Relaxed structures: BeSnSb2

In BeSnSb2, a fraction x of the Sn atoms was replaced by Pb. Every composition used one cell of 8 atoms with 2 of these sites, and the atoms and the lattice relaxed.

BeSnSb2 (I-42d), relaxed in vdW-DF3-opt1 (Quantum ESPRESSO):
{"group": "I-42d", "cell": {"a": 6.028, "c": 12.11}, "sites": [["Be", "4a", 0, 0, 0], ["Sb", "8d", 0.195, 0.75, 0.125], ["Sn", "4b", 0, 0, 0.5]]}

BeSnSb2 (I-42d), relaxed in rev-vdW-DF2 (VASP):
{"group": "I-42d", "cell": {"a": 6.088, "c": 12.235}, "sites": [["Be", "4a", 0, 0, 0], ["Sb", "8d", 0.1947, 0.75, 0.125], ["Sn", "4b", 0, 0, 0.5]]}

BeSnSb2 (I-42d), relaxed in SCAN (VASP):
{"group": "I-42d", "cell": {"a": 6.061, "c": 12.187}, "sites": [["Be", "4a", 0, 0, 0], ["Sb", "8d", 0.1969, 0.75, 0.125], ["Sn", "4b", 0, 0, 0.5]]}

BeSnSb2 (I-42d), relaxed in HSE06 (our DFT code):
{"group": "I-42d", "cell": {"a": 6.057, "c": 12.156}, "sites": [["Be", "4a", 0, 0, 0], ["Sb", "8d", 0.1986, 0.75, 0.125], ["Sn", "4b", 0, 0, 0.5]]}

BeSnSb2 (I-42d), relaxed in HSEsol (our DFT code):
{"group": "I-42d", "cell": {"a": 6.006, "c": 12.062}, "sites": [["Be", "4a", 0, 0, 0], ["Sb", "8d", 0.1987, 0.75, 0.125], ["Sn", "4b", 0, 0, 0.5]]}

Be2SnPbSb4 (I-4), relaxed in vdW-DF3-opt1 (Quantum ESPRESSO):
{"group": "I-4", "cell": {"a": 6.061, "c": 12.209}, "sites": [["Be", "2a", 0, 0, 0], ["Be", "2c", 0, 0.5, 0.25], ["Pb", "2d", 0, 0.5, 0.75], ["Sb", "8g", 0.1886, 0.7437, 0.1226], ["Sn", "2b", 0, 0, 0.5]]}

Be2SnPbSb4 (I-4), relaxed in rev-vdW-DF2 (VASP):
{"group": "I-4", "cell": {"a": 6.122, "c": 12.347}, "sites": [["Be", "2a", 0, 0, 0], ["Be", "2c", 0, 0.5, 0.25], ["Pb", "2d", 0, 0.5, 0.75], ["Sb", "8g", 0.1877, 0.7432, 0.1225], ["Sn", "2b", 0, 0, 0.5]]}

Be2SnPbSb4 (I-4), relaxed in SCAN (VASP):
{"group": "I-4", "cell": {"a": 6.084, "c": 12.269}, "sites": [["Be", "2a", 0, 0, 0], ["Be", "2c", 0, 0.5, 0.25], ["Pb", "2d", 0, 0.5, 0.75], ["Sb", "8g", 0.1918, 0.7449, 0.1231], ["Sn", "2b", 0, 0, 0.5]]}

Be2SnPbSb4 (I-4), relaxed in HSE06 (our DFT code):
{"group": "I-4", "cell": {"a": 6.092, "c": 12.248}, "sites": [["Be", "2a", 0, 0, 0], ["Be", "2c", 0, 0.5, 0.25], ["Pb", "2d", 0, 0.5, 0.75], ["Sb", "8g", 0.193, 0.7444, 0.1229], ["Sn", "2b", 0, 0, 0.5]]}

Be2SnPbSb4 (I-4), relaxed in HSEsol (our DFT code):
{"group": "I-4", "cell": {"a": 6.039, "c": 12.147}, "sites": [["Be", "2a", 0, 0, 0], ["Be", "2c", 0, 0.5, 0.25], ["Pb", "2d", 0, 0.5, 0.75], ["Sb", "8g", 0.1932, 0.7445, 0.1229], ["Sn", "2b", 0, 0, 0.5]]}

BePbSb2 (I-42d), relaxed in vdW-DF3-opt1 (Quantum ESPRESSO):
{"group": "I-42d", "cell": {"a": 6.099, "c": 12.296}, "sites": [["Be", "4a", 0, 0, 0], ["Pb", "4b", 0, 0, 0.5], ["Sb", "8d", 0.1819, 0.75, 0.125]]}

BePbSb2 (I-42d), relaxed in SCAN (VASP):
{"group": "I-42d", "cell": {"a": 6.114, "c": 12.332}, "sites": [["Be", "4a", 0, 0, 0], ["Pb", "4b", 0, 0, 0.5], ["Sb", "8d", 0.1866, 0.75, 0.125]]}

BePbSb2 (I-42d), relaxed in HSE06 (our DFT code):
{"group": "I-42d", "cell": {"a": 6.131, "c": 12.334}, "sites": [["Be", "4a", 0, 0, 0], ["Pb", "4b", 0, 0, 0.5], ["Sb", "8d", 0.1873, 0.75, 0.125]]}

BePbSb2 (I-42d), relaxed in HSEsol (our DFT code):
{"group": "I-42d", "cell": {"a": 6.075, "c": 12.225}, "sites": [["Be", "4a", 0, 0, 0], ["Pb", "4b", 0, 0, 0.5], ["Sb", "8d", 0.1876, 0.75, 0.125]]}
